Relaxed structures: In0.8125Ga0.1875As/In0.6875Al0.3125As0.625P0.375 on In0.625Al0.375As(001)

Each layer is strained to the substrate's lattice, and an alloy is one quasirandom cell.

Bulk In0.6875Al0.3125As0.625P0.375, strained in its (001) plane (5 Al, 10 As, 11 In and 6 P atoms), relaxed in r2SCAN+rVV10:
32
Lattice="8.3835 0 0 0 8.3835 0 0 0 11.6252" pbc="T T T"
In 0.005 4.247 0.747
In 0.008 8.332 0.738
In 4.182 4.201 0.79
In 4.185 8.377 0.782
P 2.079 4.22 2.239
P 2.072 8.36 2.211
As 6.317 0.092 2.314
As 6.303 4.106 2.346
In 2.028 2.083 3.672
In 2.071 6.306 3.713
Al 6.356 2.081 3.752
In 6.309 6.308 3.777
As 4.284 1.996 5.095
P 8.286 2.093 5.184
P 0.012 6.288 5.241
P 4.176 6.389 5.15
In 4.225 4.234 6.505
Al 8.352 4.196 6.458
Al 4.219 8.333 6.495
Al 8.355 8.376 6.461
As 1.982 4.196 7.844
As 2.085 8.374 7.757
As 6.302 8.264 7.878
As 6.407 4.303 7.966
In 2.079 2.072 9.332
In 6.305 2.073 9.354
In 2.034 6.308 9.388
Al 6.355 6.304 9.416
As 4.289 6.287 10.804
P 8.284 6.298 10.829
As 0.013 2.09 10.898
As 4.179 2.099 10.867

A superlattice of the two layers (6 Al, 37 As, 5 Ga, 37 In and 11 P atoms), relaxed in r2SCAN:
96
Lattice="8.3835 0 0 0 8.3835 0 0 0 35.7061" pbc="T T T"
In 8.341 0.004 0.807
Ga 4.215 4.231 0.796
In 8.351 4.186 0.763
In 4.211 8.352 0.798
As 2.183 4.177 2.176
As 2.096 0.018 2.306
As 6.194 4.285 2.286
As 6.262 8.281 2.416
In 2.139 2.141 3.81
In 6.245 2.131 3.806
In 2.115 6.247 3.779
Ga 6.246 6.242 3.81
As 8.285 6.269 5.208
As 0 2.102 5.297
As 4.27 6.191 5.312
As 4.193 2.195 5.419
Ga 4.211 4.216 6.813
In 8.372 4.209 6.818
In 4.203 8.361 6.82
In 8.366 8.358 6.817
As 2.201 4.208 8.25
As 6.189 4.195 8.272
As 6.275 0.003 8.394
As 2.104 8.379 8.372
In 2.142 2.142 9.894
In 6.249 2.14 9.894
In 6.247 6.25 9.885
In 2.141 6.252 9.885
As 8.376 2.118 11.409
As -0.001 6.269 11.373
As 4.209 2.202 11.538
As 4.197 6.195 11.505
In 8.356 8.363 12.934
Ga 4.216 4.221 12.971
In 8.364 4.216 12.97
In 4.214 8.372 12.973
As 2.2 4.21 14.375
As 6.19 4.29 14.474
As 2.084 8.378 14.464
As 6.293 8.285 14.562
In 2.122 2.129 15.948
In 6.268 2.12 15.977
In 2.126 6.266 15.993
Ga 6.258 6.264 15.983
As 8.282 6.25 17.411
As 0.017 2.134 17.476
As 4.181 2.103 17.536
As 4.296 6.283 17.491
In 0.011 8.372 18.959
In 4.191 0.001 19.071
In 0.005 4.206 19.056
In 4.189 4.193 19.092
P 2.084 4.211 20.536
P 2.06 8.366 20.473
As 6.338 0.104 20.579
As 6.304 4.095 20.648
In 2.035 2.074 21.961
Al 6.359 2.073 22.046
In 2.065 6.313 21.986
In 6.317 6.317 22.046
As 4.287 1.991 23.385
P 4.179 6.391 23.419
P 8.29 2.09 23.47
P 0.013 6.288 23.52
Al 8.352 4.197 24.738
Al 8.356 8.373 24.74
In 4.225 4.237 24.789
Al 4.22 8.325 24.774
As 2.084 8.371 26.032
As 1.978 4.195 26.129
As 6.304 8.26 26.152
As 6.412 4.303 26.25
In 2.072 2.062 27.613
In 6.31 2.064 27.631
In 2.027 6.312 27.668
Al 6.362 6.309 27.695
As 4.179 2.09 29.132
As 4.289 6.292 29.066
P 8.283 6.32 29.121
As 0.01 2.063 29.192
In 0.002 4.245 30.625
In 4.182 4.2 30.661
In 0 8.327 30.71
In 4.181 8.373 30.675
P 2.08 4.219 32.1
As 6.3 4.104 32.208
P 2.107 8.351 32.155
As 6.266 0.084 32.266
In 2.064 2.114 33.568
In 2.116 6.263 33.624
Al 6.322 2.116 33.653
In 6.263 6.264 33.691
P 8.286 2.087 34.994
As 4.284 2.199 35.057
P 4.174 6.184 35.142
P 0.014 6.297 35.062
